Relaxed point defects in PSeSBrZn4 (I-4)

Each is one defect in a periodic cell, named by the atoms that it adds and removes. Nearby atoms may have rearranged, and its site needn't be the most stable one. Unless it was free, the lattice is the bulk crystal's, which may come from another functional.

Zn in place of one S atom (Br6P6S5Se6Zn25, charge -1, atomic moments summing to 0.6 μB), loosely relaxed in r2SCAN:
48
Lattice="2.8266 -8.4798 -5.5408 2.8266 8.4798 -5.5408 8.4798 -2.8266 5.5408" pbc="T T T"
Br 8.42 -0.082 -8.42
Zn 4.871 2.844 -8.351
S 5.642 -2.742 -8.319
Zn 6.895 2.648 -7.125
Zn 4.328 -3.96 -6.832
Zn 7.036 -1.639 -6.816
Zn 4.63 1.72 -6.228
Se 5.653 -5.609 -5.612
P 8.519 -2.845 -5.574
P 2.819 -8.316 -5.462
P 8.497 2.731 -5.545
P 2.819 2.837 -5.397
Se 5.714 -0.184 -5.28
Zn 7.249 -4.258 -4.322
Zn 12.925 -4.205 -4.275
Zn 9.7 -1.341 -4.326
Zn 4.022 4.454 -4.301
Zn 3.896 -6.647 -4.212
Zn 7.444 1.216 -4.214
Zn 3.945 -1.487 -4.143
S 8.457 -5.618 -2.84
Br 11.334 -2.719 -2.767
Br 5.707 2.796 -2.778
Br 5.672 -2.909 -2.733
S 8.604 -0.058 -2.696
S 2.775 -0.029 -2.731
Zn 7.101 -6.838 -1.394
Zn 9.797 -4.392 -1.356
Zn 9.789 -10.188 -1.335
Zn 7.108 -1.196 -1.301
Zn 4.153 1.182 -1.287
Zn 9.941 1.215 -1.26
Zn 7.174 4.437 -1.288
Zn 1.505 -1.13 -1.056
Se 8.344 -8.539 -0.282
P 11.266 -5.594 -0.111
Se 2.822 -2.922 -0.14
Se 8.456 -2.822 -0.029
P 5.63 -0.01 -0.025
Se 8.522 2.829 0.003
Zn 10.008 -7.194 0.896
Zn 4.39 -1.572 1.125
Zn 6.8 -4.152 1.183
Zn 6.815 1.511 1.2
Zn 10.08 -1.532 1.297
S 5.617 -2.852 2.69
Br 8.443 0.01 2.749
Br 8.363 -5.523 2.783

Zn in place of one S atom (Br6P6S5Se6Zn25, charge -3, atomic moments summing to 0.6 μB), relaxed in r2SCAN:
48
Lattice="2.8266 -8.4798 -5.5408 2.8266 8.4798 -5.5408 8.4798 -2.8266 5.5408" pbc="T T T"
Zn 4.598 2.425 -8.894
S 5.625 -2.738 -8.294
Br 8.552 -0.13 -8.306
Zn 4.371 -3.952 -6.754
Zn 6.987 -1.59 -6.788
Zn 4.442 1.951 -6.583
Se 5.709 -5.678 -5.66
P 8.465 -2.851 -5.575
Se 5.664 5.572 -5.561
Se 5.678 0.022 -5.473
Se 11.387 -0.038 -5.463
Zn 9.693 -1.361 -4.351
Zn 4.021 -1.277 -4.36
Zn 7.286 -4.349 -4.307
Zn 12.936 -4.249 -4.319
Zn 7.418 1.319 -4.324
Zn 3.963 4.453 -4.306
Zn 3.943 -6.81 -4.187
Zn 2.733 -3.827 -3.482
S 8.417 -5.72 -2.764
Br 11.131 -2.996 -2.805
Br 5.83 -2.769 -2.816
S 2.805 -0.064 -2.757
S 8.554 0 -2.775
Br 5.712 2.796 -2.787
Br 11.08 2.874 -2.823
Zn 3.78 -5.452 -2.016
Zn 9.742 -4.517 -1.255
Zn 7.178 -1.201 -1.31
Zn 4.193 1.142 -1.313
Zn 9.886 1.206 -1.262
Zn 7.143 4.467 -1.295
Zn 9.758 -10.198 -1.239
Zn 7.117 -6.927 -1.154
Zn 1.472 -1.306 -1.189
P 5.456 -5.653 -0.247
P 11.303 -5.626 -0.023
Se 8.434 -2.865 0.027
P 0.051 0.023 -0.027
P 5.664 -0.046 -0.029
Se 8.456 2.826 0.001
P 11.196 0.016 0.194
Zn 6.638 -4.221 1.109
Zn 4.377 -1.529 1.193
Zn 6.798 1.487 1.235
Zn 10.039 -1.54 1.352
S 5.623 -2.837 2.721
Br 8.388 0.024 2.81

Zn in place of one Se atom (Br6P6S6Se5Zn25, charge +4), loosely relaxed in r2SCAN:
48
Lattice="2.8266 -8.4798 -5.5408 2.8266 8.4798 -5.5408 8.4798 -2.8266 5.5408" pbc="T T T"
S 5.578 -2.806 -8.289
Br 8.409 -0.012 -8.286
Zn 3.863 -1.685 -7.237
Zn 7.355 -1.954 -7.135
Zn 4.11 2.146 -7.119
Zn 4.316 -4.366 -6.761
P 2.872 -2.871 -5.587
Se 5.741 -5.715 -5.464
P 2.819 2.829 -5.458
P 8.504 -2.794 -5.437
Zn 13.103 -4.397 -4.592
Zn 9.521 -1.06 -4.42
Zn 4.198 4.247 -4.396
Zn 4.025 -6.976 -4.27
Zn 7.315 -4.317 -4.246
Zn 3.789 -1.7 -3.868
Zn 7.577 1.757 -3.866
S 2.913 -5.483 -2.843
Br 5.7 -2.784 -2.756
Br 11.466 -2.635 -2.821
S 2.915 0.023 -2.762
S 8.455 -5.672 -2.744
S 8.496 0.058 -2.704
Br 5.649 2.88 -2.702
S 8.475 5.657 -2.733
Zn 9.822 -10.113 -1.29
Zn 7.086 -6.847 -1.279
Zn 1.533 -1.119 -1.273
Zn 4.142 -4.361 -1.188
Zn 7.19 -1.141 -1.194
Zn 4.234 1.142 -1.194
Zn 9.827 1.219 -1.178
Zn 9.531 -4.604 -1.065
Zn 7.228 4.556 -1.141
Se 8.477 -8.44 -0.069
P 0.06 0.084 -0.061
P 5.631 -5.619 -0.04
Se 2.838 -2.731 0.033
Se 8.469 2.828 0.038
Se 8.476 -2.819 0.053
P 5.706 -0.004 0.062
Zn 9.953 -7.146 1.293
Zn 6.783 -4.116 1.256
Zn 10.165 -1.582 1.253
Zn 4.529 -1.483 1.299
Zn 6.843 1.496 1.311
Br 8.525 -0.019 2.749
Br 8.515 -5.637 2.766

Zn in place of one Se atom (Br6P6S6Se5Zn25, charge -2), relaxed in r2SCAN:
48
Lattice="2.8266 -8.4798 -5.5408 2.8266 8.4798 -5.5408 8.4798 -2.8266 5.5408" pbc="T T T"
S 5.593 -2.853 -8.379
Zn 4.283 -3.969 -6.835
Zn 6.444 -1.065 -6.841
Zn 4.906 1.024 -6.784
P 8.157 -2.557 -5.68
Se 5.625 -5.643 -5.617
Se 11.237 -0.017 -5.578
P 3.222 2.553 -5.564
P 14.061 -2.806 -5.456
Se 5.649 5.633 -5.492
Zn 5.677 -0.043 -4.643
Zn 7.228 -4.206 -4.378
Zn 3.81 -1.341 -4.429
Zn 7.515 1.292 -4.37
Zn 4.01 -6.927 -4.303
Zn 12.843 -4.35 -4.286
Zn 9.524 -1.326 -4.337
Zn 4.036 4.228 -4.223
Br 5.775 -8.373 -2.88
S 8.467 -5.598 -2.92
Br 11.146 -2.898 -2.873
S 2.857 -5.648 -2.759
S 8.454 5.685 -2.756
Br 5.719 -2.947 -2.661
S 2.659 -0.068 -2.665
S 8.694 0.028 -2.655
Br 11.329 2.809 -2.731
Br 5.652 2.937 -2.625
Zn 7.19 -6.764 -1.337
Zn 9.753 -4.483 -1.32
Zn 7.21 -1.151 -1.321
Zn 4.115 1.128 -1.31
Zn 9.798 -10.119 -1.247
Zn 4.177 -4.505 -1.218
Zn 6.956 4.642 -1.22
Zn 1.408 -1.205 -1.122
Zn 10.121 0.988 -1.138
P 5.674 -0.006 -0.078
Se 8.494 2.821 -0.129
P 11.154 -5.761 -0.049
P 5.782 -5.577 0.013
Se 8.538 -2.779 -0.002
Zn 6.846 1.54 1.128
Zn 4.5 -1.478 1.207
Zn 10.257 -1.52 1.237
Zn 10.082 -7.257 1.264
Zn 6.884 -4.057 1.265
Br 8.455 -0.026 2.687

Zn in place of one Se atom (Br6P6S6Se5Zn25, charge -4), loosely relaxed in r2SCAN:
48
Lattice="2.8266 -8.4798 -5.5408 2.8266 8.4798 -5.5408 8.4798 -2.8266 5.5408" pbc="T T T"
P 5.612 0.004 -10.963
S 5.57 -2.919 -8.299
Zn 4.284 -4.088 -6.758
Zn 4.752 2.158 -6.598
Zn 6.587 -1.57 -6.398
Zn 4.772 -0.146 -6.376
P 8.378 -2.76 -5.569
Se 5.703 -5.716 -5.51
P 2.913 -2.816 -5.457
Se 11.253 -0.012 -5.495
Se 5.702 5.689 -5.45
P 8.347 2.669 -5.345
Zn 2.795 0.826 -5.086
Zn 6.261 0.922 -4.786
Zn 7.327 -4.315 -4.254
Zn 9.491 -1.257 -4.255
Zn 4.273 -1.136 -4.278
Zn 4.039 -6.99 -4.197
Zn 12.903 -4.38 -4.226
Zn 3.989 4.357 -4.222
Br 11.055 -2.966 -3.018
S 3.028 -5.387 -2.865
Br 5.758 -8.45 -2.79
S 8.373 0.058 -2.764
S 8.474 -5.671 -2.719
Br 5.822 -2.893 -2.616
S 2.855 -0.051 -2.617
Br 5.563 2.952 -2.643
Zn 9.702 1.198 -1.31
Zn 7.074 4.542 -1.253
Zn 9.819 -10.108 -1.204
Zn 7.071 -6.755 -1.171
Zn 9.904 -4.517 -1.232
Zn 4.232 1.092 -1.216
Zn 4.318 -4.434 -1.15
Zn 7.385 -1.226 -1.137
Zn 1.518 -1.111 -1.128
P 11.334 0.237 -0.118
P 5.781 -0.046 0.036
Se 8.397 2.849 -0.003
Se 8.702 -2.859 0.101
Zn 6.878 -4.214 1.128
Zn 10.114 -7.127 1.18
Zn 4.543 -1.475 1.303
Zn 6.867 1.462 1.352
Br 8.516 -5.601 2.792
S 5.702 -2.842 2.804
Br 8.443 -0.018 2.831

Zn in place of one Se atom (Br6P6S6Se5Zn25, charge +3, atomic moments summing to 0.5 μB), relaxed in r2SCAN:
48
Lattice="2.8266 -8.4798 -5.5408 2.8266 8.4798 -5.5408 8.4798 -2.8266 5.5408" pbc="T T T"
S 5.599 -2.848 -8.344
Br 8.428 0.008 -8.297
Zn 7.225 -1.831 -7.069
Zn 4.102 1.899 -7.09
Zn 4.334 -4.213 -6.84
Zn 4.514 -1.202 -6.559
Se 5.688 -5.67 -5.516
P 8.484 -2.789 -5.49
P 2.841 2.767 -5.463
Zn 12.983 -4.371 -4.454
Zn 9.595 -1.134 -4.408
Zn 4.021 -6.985 -4.309
Zn 7.287 -4.305 -4.28
Zn 4.095 4.29 -4.343
Zn 3.777 -1.644 -3.901
Zn 7.587 1.693 -3.896
S 2.86 -5.591 -2.822
S 8.475 -5.626 -2.785
Br 5.63 -2.808 -2.758
Br 11.331 -2.821 -2.823
S 8.476 5.657 -2.756
S 2.836 0.008 -2.728
S 8.505 0.008 -2.718
Br 5.65 2.831 -2.739
Zn 9.819 -10.112 -1.289
Zn 7.161 -6.81 -1.279
Zn 9.711 -4.443 -1.259
Zn 4.087 -4.452 -1.191
Zn 1.477 -1.169 -1.227
Zn 7.155 -1.152 -1.199
Zn 4.184 1.157 -1.201
Zn 9.853 1.167 -1.191
Zn 7.178 4.516 -1.216
P 5.64 -5.647 -0.05
P 11.364 -5.621 -0.124
P 11.303 -11.266 -0.02
Se 8.516 -8.417 -0.05
Se 2.823 -2.785 0.024
Se 8.456 -2.837 0.009
P 5.667 -0.001 0.047
Se 8.468 2.809 -0.024
Zn 6.786 -4.13 1.236
Zn 10.076 -7.105 1.272
Zn 10.107 -1.586 1.258
Zn 4.495 -1.493 1.287
Zn 6.839 1.514 1.265
Br 8.514 -0.011 2.739
Br 8.515 -5.667 2.752

Zn in place of one Se atom (Br6P6S6Se5Zn25, charge -3, atomic moments summing to 0.6 μB), relaxed in r2SCAN:
48
Lattice="2.8266 -8.4798 -5.5408 2.8266 8.4798 -5.5408 8.4798 -2.8266 5.5408" pbc="T T T"
S 5.582 -2.846 -8.313
Zn 4.506 1.774 -6.956
Zn 4.289 -4.063 -6.805
Zn 6.674 -1.394 -6.665
P 2.925 2.999 -5.689
Se 5.687 -5.693 -5.568
P 8.334 -2.723 -5.641
Se 11.227 -0.019 -5.558
Zn 5.242 0.093 -5.52
Se 5.683 5.663 -5.45
P 14.031 -2.814 -5.425
P 8.431 2.754 -5.411
Zn 2.878 0.837 -4.932
Zn 7.076 1.039 -4.39
Zn 4.024 -6.962 -4.288
Zn 7.287 -4.271 -4.323
Zn 9.536 -1.331 -4.305
Zn 12.838 -4.331 -4.203
Zn 3.938 -1.333 -4.181
Zn 3.987 4.351 -4.237
S 2.95 -5.462 -2.889
Br 11.099 -2.86 -2.909
Br 5.741 -8.431 -2.844
S 8.435 -5.632 -2.773
Br 5.737 -2.903 -2.655
S 8.5 0.004 -2.719
Br 5.579 2.904 -2.687
S 2.726 -0.086 -2.559
Zn 9.821 -10.097 -1.263
Zn 7.027 4.541 -1.285
Zn 7.076 -6.787 -1.246
Zn 4.203 -4.484 -1.172
Zn 9.816 -4.501 -1.245
Zn 7.326 -1.248 -1.154
Zn 4.188 1.058 -1.247
Zn 9.748 1.234 -1.225
Zn 1.436 -1.17 -1.062
P 11.301 -5.699 0.008
P 5.757 -0.033 0.006
Se 8.378 2.877 -0.003
Se 8.686 -2.827 0.1
Zn 10.057 -7.16 1.171
Zn 6.911 -4.156 1.17
Zn 4.546 -1.495 1.255
Zn 6.835 1.475 1.33
Br 8.487 -5.628 2.783
S 5.684 -2.847 2.779
Br 8.433 0.009 2.786

Zn in place of one P atom (Br6P5S6Se6Zn25, charge +3), relaxed in r2SCAN:
48
Lattice="2.8266 -8.4798 -5.5408 2.8266 8.4798 -5.5408 8.4798 -2.8266 5.5408" pbc="T T T"
S 5.67 -2.819 -8.28
Br 8.455 -0.009 -8.318
S 5.62 2.834 -8.278
Zn 4.321 -3.986 -6.74
Zn 6.936 -1.615 -6.718
Zn 4.345 1.636 -6.717
Se 5.678 -5.674 -5.616
P 8.453 -2.833 -5.553
Se 5.656 0.021 -5.495
Se 11.3 0.007 -5.469
P 8.48 2.823 -5.514
Se 5.629 5.623 -5.459
Zn 7.29 -4.306 -4.272
Zn 4.031 -1.324 -4.299
Zn 9.588 -1.341 -4.29
Zn 7.308 1.338 -4.256
Zn 3.957 4.264 -4.242
Zn 4.409 -6.667 -3.915
Zn 12.517 -4.651 -3.905
S 8.476 -5.658 -2.791
Br 5.624 -2.851 -2.774
Br 11.35 -2.813 -2.793
S 2.816 0.034 -2.792
S 8.495 0.01 -2.774
Br 5.643 2.841 -2.778
Zn 9.505 -9.723 -1.621
Zn 1.811 -1.57 -1.604
Zn 7.171 -1.194 -1.302
Zn 4.217 1.149 -1.302
Zn 7.09 4.503 -1.293
Zn 7.188 -6.771 -1.218
Zn 4.187 -4.462 -1.234
Zn 9.767 -4.511 -1.244
Zn 9.81 1.135 -1.248
Se 8.454 2.84 -0.087
P 11.305 -5.624 -0.002
Se 8.477 -2.836 -0.049
P 5.688 -0.015 -0.041
P 11.292 -0.013 0.005
Zn 10.188 -7.149 1.226
Zn 6.855 -4.122 1.186
Zn 4.498 -1.484 1.192
Zn 10.1 -1.541 1.18
Zn 6.784 1.533 1.198
S 5.646 -2.843 2.739
Br 8.488 -5.618 2.789
Br 8.485 -0.031 2.774
Zn 8.481 -2.818 5.525

Zn in place of one P atom (Br6P5S6Se6Zn25, charge -1), relaxed in r2SCAN:
48
Lattice="2.8266 -8.4798 -5.5408 2.8266 8.4798 -5.5408 8.4798 -2.8266 5.5408" pbc="T T T"
Zn 5.764 0.008 -10.419
S 5.541 -2.741 -8.372
Br 8.681 -0.055 -8.166
Zn 4.318 -3.981 -6.827
Zn 6.923 -1.691 -6.823
Zn 4.405 1.71 -6.812
Se 5.793 -5.543 -5.566
P 8.486 -2.795 -5.563
Se 5.64 -0.008 -5.572
P 2.833 -2.854 -5.5
Zn 12.501 -4.252 -4.356
Zn 9.731 -1.283 -4.373
Zn 3.888 4.508 -4.423
Zn 3.999 -1.324 -4.3
Zn 7.304 1.317 -4.331
Zn 7.406 -4.288 -4.238
Zn 4.392 -6.883 -4.136
S 2.932 0.167 -2.864
Br 11.244 2.726 -2.862
Br 5.601 2.832 -2.882
Br 5.675 -2.804 -2.763
S 8.453 -0.036 -2.825
S 8.371 5.499 -2.834
S 8.505 -5.671 -2.715
S 2.935 -5.583 -2.726
Br 11.121 -2.801 -2.636
Zn 1.158 -0.324 -1.503
Zn 9.794 1.186 -1.37
Zn 4.249 1.229 -1.253
Zn 7.016 4.377 -1.311
Zn 9.785 -4.484 -1.154
Zn 7.157 -1.198 -1.249
Zn 7.284 -6.941 -1.136
Zn 4.097 -4.347 -1.136
Se 8.687 -8.672 -0.057
P 5.654 -5.692 -0.073
Se 2.665 -2.623 -0.102
P 11.323 0.068 -0.107
Se 8.304 2.69 -0.07
P 5.644 -0.051 0.023
Se 8.458 -2.819 0.072
Zn 6.811 -4.253 1.236
Zn 4.395 -1.545 1.214
Zn 10.141 -1.369 1.188
Zn 10.145 -7.235 1.252
Zn 6.805 1.386 1.353
Br 8.571 0.05 2.756
Zn 7.163 -2.718 4.307

Zn in place of one P atom (Br6P5S6Se6Zn25, charge -3), relaxed in r2SCAN:
48
Lattice="2.8266 -8.4798 -5.5408 2.8266 8.4798 -5.5408 8.4798 -2.8266 5.5408" pbc="T T T"
Zn 5.179 -1.127 -9.308
S 5.577 2.823 -8.365
Br 8.507 -0.045 -8.301
S 5.862 -2.976 -8.08
Zn 4.358 1.66 -6.795
Zn 4.375 -4.114 -6.678
Zn 7.304 -1.716 -6.739
Zn 10.939 -3.539 -6.221
Se 5.746 -0.066 -5.61
Se 5.568 5.659 -5.603
P 8.796 -2.897 -5.497
Se 11.119 0.199 -5.505
P 2.84 2.802 -5.536
Se 5.628 -5.767 -5.441
Zn 3.189 -7.318 -4.752
Zn 7.441 -4.442 -4.494
Zn 4.064 -1.352 -4.355
Zn 7.246 1.378 -4.283
Zn 4.022 4.287 -4.267
Zn 9.623 -1.253 -4.175
S 2.891 -0.009 -2.859
Br 11.115 2.713 -2.928
S 8.472 -5.703 -2.795
Br 5.665 -2.84 -2.841
Br 5.669 2.811 -2.796
S 8.414 0.065 -2.724
Br 11.196 -2.749 -2.608
Zn 7 -6.76 -1.345
Zn 4 -4.483 -1.299
Zn 9.799 -4.507 -1.286
Zn 7.093 -1.195 -1.276
Zn 4.144 1.271 -1.348
Zn 1.461 -0.984 -1.234
Zn 9.802 1.218 -1.195
Zn 9.828 -9.822 -1.034
Zn 10.629 5.034 -0.485
P 5.539 -5.595 -0.055
P 5.556 -0.017 -0.089
P 11.301 -5.68 -0.016
Se 8.449 -2.853 -0.04
Se 8.578 2.698 0.244
Zn 6.792 1.432 1.144
Zn 6.69 -4.076 1.202
Zn 4.388 -1.519 1.166
Zn 10.115 -1.529 1.227
Zn 10.048 -7.105 1.283
S 5.672 -2.648 2.636
Br 8.54 0.006 2.726

Zn in place of one P atom (Br6P5S6Se6Zn25, charge -2, atomic moments summing to 0.5 μB), loosely relaxed in r2SCAN:
48
Lattice="2.8266 -8.4798 -5.5408 2.8266 8.4798 -5.5408 8.4798 -2.8266 5.5408" pbc="T T T"
Zn 5.532 -0.881 -9.152
Br 8.59 -0.099 -8.234
S 5.811 -2.958 -8.139
Zn 4.308 1.714 -6.808
Zn 4.352 -4.104 -6.717
Zn 7.14 -1.692 -6.698
Se 5.679 -0.002 -5.591
Se 5.522 -5.819 -5.455
Se 11.17 0.096 -5.529
P 8.562 -2.904 -5.442
Zn 3.194 -7.203 -4.737
Zn 7.253 -4.452 -4.378
Zn 3.999 -1.318 -4.35
Zn 7.284 1.359 -4.292
Zn 4.042 4.336 -4.297
Zn 9.664 -1.332 -4.213
Br 11.184 2.707 -2.953
S 8.483 -5.674 -2.797
S 2.752 -5.623 -2.815
Br 5.643 -2.823 -2.815
S 2.842 -0.014 -2.809
S 8.451 0.032 -2.76
Br 5.68 2.809 -2.766
Br 11.216 -2.738 -2.672
Zn 7.082 -6.8 -1.306
Zn 4.083 -4.493 -1.308
Zn 9.812 -4.462 -1.299
Zn 7.142 -1.169 -1.262
Zn 4.107 1.188 -1.255
Zn 1.484 -1.198 -1.216
Zn 9.789 1.24 -1.239
Zn 7.342 4.566 -1.175
Zn 9.965 -9.861 -1.072
Zn 10.678 4.933 -0.39
P 11.299 -5.666 -0.04
P 5.601 -5.618 -0.045
Se 2.89 -2.839 0.021
Se 8.457 -2.838 -0.019
P 5.646 0.021 -0.028
P 11.292 0.028 0.015
Se 8.618 2.93 0.046
Zn 6.873 1.587 1.106
Zn 10.067 -7.128 1.227
Zn 6.757 -4.117 1.231
Zn 10.132 -1.518 1.228
Zn 4.511 -1.478 1.285
Br 8.505 0.072 2.662
S 5.741 -2.732 2.784

Br in place of one Se atom (Br13P12S12Se11Zn48, charge +1), relaxed in r2SCAN:
96
Lattice="-8.4798 -8.4798 -5.5408 8.4798 -8.4798 -5.5408 5.6532 -5.6532 11.0816" pbc="T T T"
Zn 1.178 -15.459 -9.872
S 0.008 -14.13 -8.336
Zn -1.473 -15.177 -6.941
Zn 1.309 -12.923 -6.811
P 2.828 -14.111 -5.584
Se 5.66 -11.299 -5.551
P 2.841 -19.792 -5.506
Se -5.654 -11.297 -5.541
Se -0.007 -11.299 -5.545
P -2.827 -8.476 -5.54
P 2.822 -8.48 -5.54
Zn 4.034 -18.274 -4.288
Zn -1.645 -12.605 -4.29
Zn 4.01 -12.616 -4.315
Zn -3.989 -9.99 -4.305
Zn 1.637 -9.972 -4.288
Zn 7.306 -9.972 -4.325
Zn -1.643 -6.981 -4.295
Zn 3.984 -6.961 -4.311
Zn 1.779 -15.482 -4.139
S 2.83 -16.971 -2.759
Br 0.007 -14.151 -2.779
Br 5.648 -14.127 -2.781
S -2.83 -11.306 -2.762
S 2.824 -11.309 -2.783
S 8.466 -11.31 -2.791
Br -5.671 -8.49 -2.762
Br -0.001 -8.484 -2.77
Br 5.67 -8.468 -2.765
S -2.826 -5.657 -2.777
S 2.832 -5.656 -2.76
Zn 9.953 -10.257 -1.409
Zn 7.168 -12.508 -1.255
Zn -1.491 -10.128 -1.253
Zn 4.131 -10.124 -1.258
Zn 1.491 -6.833 -1.252
Zn -1.496 -4.475 -1.265
Zn 1.498 -18.133 -1.221
Zn 4.165 -15.774 -1.238
Zn -4.144 -12.493 -1.239
Zn 1.511 -12.473 -1.237
Zn -4.128 -6.832 -1.246
Zn 4.145 -4.469 -1.238
P 5.662 -16.955 -0.002
Se 2.823 -14.138 -0.001
Se 8.482 -14.136 -0.005
P -0.003 -11.311 -0.001
P 5.646 -11.322 -0.039
Se -2.822 -8.475 0
Se 2.821 -8.484 -0.001
Br 8.476 -8.476 0.003
P -0.008 -5.656 -0.007
P 5.636 -5.645 0.042
Zn 4.461 -18.438 1.234
Zn 4.469 -12.816 1.241
Zn 10.119 -12.828 1.246
Zn 1.181 -4.16 1.219
Zn 1.185 -15.46 1.266
Zn 6.831 -15.458 1.255
Zn -1.171 -12.811 1.254
Zn 1.173 -9.818 1.255
Zn -1.168 -7.158 1.254
Zn 4.444 -7.165 1.258
Zn 6.697 -9.953 1.408
Br 2.83 -16.967 2.782
Br 8.475 -16.961 2.774
S 0.006 -14.13 2.772
S 5.65 -14.129 2.764
S 11.295 -14.134 2.769
Br -2.825 -11.295 2.77
Br 2.839 -11.306 2.766
Br 8.468 -11.285 2.765
S 0.004 -8.484 2.771
S 5.648 -8.464 2.79
Br 2.825 -5.646 2.777
Zn -1.323 -15.313 4.28
Zn 4.318 -15.303 4.286
Zn 9.972 -15.309 4.292
Zn 1.334 -12.956 4.286
Zn 6.963 -12.968 4.304
Zn 12.634 -12.952 4.271
Zn -1.32 -9.657 4.295
Zn 4.316 -9.668 4.31
Zn 1.334 -7.31 4.287
Zn 6.982 -7.306 4.328
P -2.827 -14.129 5.517
Se 0.005 -11.307 5.537
Se 5.658 -11.305 5.544
Se 11.308 -11.307 5.532
P 2.825 -8.478 5.548
Se 5.654 -5.656 5.549
P 8.481 -8.482 5.563
Zn 1.649 -9.982 6.79
Zn 7.297 -9.984 6.807
Zn 4.005 -6.985 6.802
Br 5.655 -8.481 8.316

Br in place of one S atom (Br13P12S11Se12Zn48, charge +1), relaxed in r2SCAN:
96
Lattice="-8.4798 -8.4798 -5.5408 8.4798 -8.4798 -5.5408 5.6532 -5.6532 11.0816" pbc="T T T"
Zn 1.379 -15.616 -10.028
Br -0.005 -14.137 -8.316
Zn 1.484 -12.751 -6.614
P 2.866 -14.154 -5.519
Se -0.029 -11.264 -5.501
Se 5.657 -11.308 -5.541
P -2.844 -8.48 -5.54
P 2.823 -8.492 -5.534
Zn 4.002 -18.275 -4.312
Zn 1.645 -15.606 -4.254
Zn -1.643 -12.65 -4.257
Zn 4.041 -12.641 -4.264
Zn -4 -10.005 -4.304
Zn 7.315 -10.01 -4.296
Zn -1.641 -6.985 -4.307
Zn 3.967 -6.989 -4.271
Zn 1.65 -9.952 -4.239
S 2.836 -16.955 -2.774
Br -0.004 -14.136 -2.769
Br 5.669 -14.125 -2.768
S -2.83 -11.309 -2.768
S 2.835 -11.313 -2.767
S 8.478 -11.318 -2.773
Br -5.659 -8.472 -2.772
Br -0.001 -8.472 -2.763
Br 5.663 -8.48 -2.765
S -2.815 -5.657 -2.779
S 2.81 -5.657 -2.769
Zn 1.469 -18.126 -1.293
Zn 4.17 -15.749 -1.279
Zn 9.808 -10.169 -1.255
Zn -1.497 -10.13 -1.254
Zn -4.123 -6.827 -1.262
Zn -1.492 -4.475 -1.258
Zn -4.151 -12.484 -1.242
Zn 1.507 -12.48 -1.24
Zn 7.149 -12.485 -1.239
Zn 4.142 -10.141 -1.232
Zn 1.494 -6.838 -1.24
Zn 4.11 -4.49 -1.246
Zn 6.991 -7.039 -1.06
P 5.681 -16.922 -0.024
Se -2.822 -14.127 -0.003
Se 2.83 -14.134 -0.004
Se 8.478 -14.132 -0.004
P 0 -11.306 -0.005
P 5.653 -11.304 0.008
P 11.307 -11.315 0.009
Se -2.825 -8.48 -0.007
Se 2.832 -8.478 0.002
Se 8.512 -8.52 0.044
P -0.004 -5.654 -0.005
P 5.614 -5.631 0.031
Se 2.816 -2.823 -0.008
Zn 4.267 -18.298 1.06
Zn 1.169 -15.449 1.223
Zn -1.167 -12.811 1.238
Zn 10.125 -12.819 1.248
Zn 1.179 -9.802 1.234
Zn -1.18 -7.155 1.239
Zn 1.176 -4.163 1.242
Zn 6.82 -15.417 1.257
Zn 4.466 -12.797 1.251
Zn 6.816 -9.828 1.291
Zn 4.432 -7.135 1.289
Br 2.824 -16.97 2.774
Br 8.466 -16.955 2.773
S 0.004 -14.137 2.759
S 5.649 -14.119 2.777
S 11.305 -14.145 2.766
Br -2.828 -11.303 2.771
Br 2.83 -11.302 2.762
Br 8.472 -11.316 2.775
S -0.002 -8.48 2.754
S 5.64 -8.475 2.774
Br 2.811 -5.643 2.788
Zn -1.338 -15.34 4.235
Zn 1.352 -12.952 4.246
Zn 12.64 -12.945 4.247
Zn -1.343 -9.654 4.246
Zn 4.319 -15.277 4.286
Zn 9.995 -15.302 4.309
Zn 6.981 -12.955 4.306
Zn 4.319 -9.66 4.295
Zn 1.311 -7.304 4.28
Zn 6.967 -7.314 4.305
Se 0.041 -11.269 5.499
Se 5.651 -11.306 5.536
Se 11.257 -11.335 5.503
P 2.819 -8.469 5.529
P 8.48 -8.486 5.537
Zn 1.687 -9.97 6.801
Zn 7.297 -9.985 6.783
Zn 4.006 -6.975 6.77
Br 5.646 -8.494 8.292
P 5.63 -5.688 11.037
